Relaxed crystal structures

LaTm3S6 (P21/m), relaxed in r2SCAN:
{"group": "P2_1/m", "cell": {"a": 10.995, "b": 3.965, "c": 11.252, "beta": 108.95}, "sites": [["La", "2e", 0.052, 0.25, 0.1966], ["Tm", "2e", 0.1615, 0.25, 0.5886], ["Tm", "2e", 0.4464, 0.25, 0.3338], ["Tm", "2e", 0.6783, 0.25, 0.0008], ["S", "2e", 0.1227, 0.25, 0.9635], ["S", "2e", 0.3921, 0.25, 0.5556], ["S", "2e", 0.478, 0.25, 0.1111], ["S", "2e", 0.7275, 0.25, 0.7693], ["S", "2e", 0.8003, 0.25, 0.2514], ["S", "2e", 0.9181, 0.25, 0.5902]]}

La2SnOS4 (Pbam), relaxed in r2SCAN:
{"group": "Pbam", "cell": {"a": 7.942, "b": 11.039, "c": 3.778}, "sites": [["La", "4h", 0.0616, 0.3528, 0.5], ["Sn", "2a", 0, 0, 0], ["O", "2c", 0, 0.5, 0], ["S", "4h", 0.1881, 0.0775, 0.5], ["S", "4g", 0.3496, 0.2988, 0]]}

LaSF (P4/nmm), relaxed in r2SCAN:
{"group": "P4/nmm", "origin": 2, "cell": {"a": 4.055, "c": 6.971}, "sites": [["La", "2c", 0.25, 0.25, 0.2299], ["S", "2c", 0.25, 0.25, 0.6516], ["F", "2a", 0.75, 0.25, 0]]}

La2SeS2 (Pnma), relaxed in r2SCAN:
{"group": "Pnma", "cell": {"a": 7.638, "b": 4.216, "c": 16.489}, "sites": [["La", "4c", 0.1605, 0.25, 0.1938], ["La", "4c", 0.7683, 0.25, 0.5438], ["S", "4c", 0.0099, 0.25, 0.3961], ["Se", "4c", 0.1355, 0.25, 0.7797], ["S", "4c", 0.3706, 0.25, 0.5635]]}

La2SeS2 (Pnma), relaxed in HSE06:
{"group": "Pnma", "cell": {"a": 7.758, "b": 4.154, "c": 16.095}, "sites": [["La", "4c", 0.1419, 0.25, 0.2065], ["La", "4c", 0.7527, 0.25, 0.5429], ["Se", "4c", 0.0078, 0.25, 0.3902], ["S", "4c", 0.1487, 0.25, 0.7816], ["S", "4c", 0.3745, 0.25, 0.5688]]}

La2SeS2 (I-42d), relaxed in r2SCAN:
{"group": "I-42d", "cell": {"a": 8.85, "c": 26.804}, "sites": [["La", "8c", 0, 0, 0.337], ["La", "8d", 0.8825, 0.25, 0.125], ["La", "16e", 0.8669, 0.2526, 0.4602], ["S", "16e", 0.0708, 0.8153, 0.8924], ["Se", "16e", 0.0774, 0.822, 0.2347], ["S", "16e", 0.0697, 0.8211, 0.5666]]}

La2SeS2 (Pnma), relaxed in r2SCAN:
{"group": "Pnma", "cell": {"a": 11.471, "b": 4.141, "c": 11.054}, "sites": [["La", "4c", 0.9935, 0.25, 0.3178], ["La", "4c", 0.3123, 0.25, 0.4986], ["S", "4c", 0.0438, 0.25, 0.8724], ["S", "4c", 0.8793, 0.25, 0.5546], ["Se", "4c", 0.2311, 0.25, 0.2021]]}
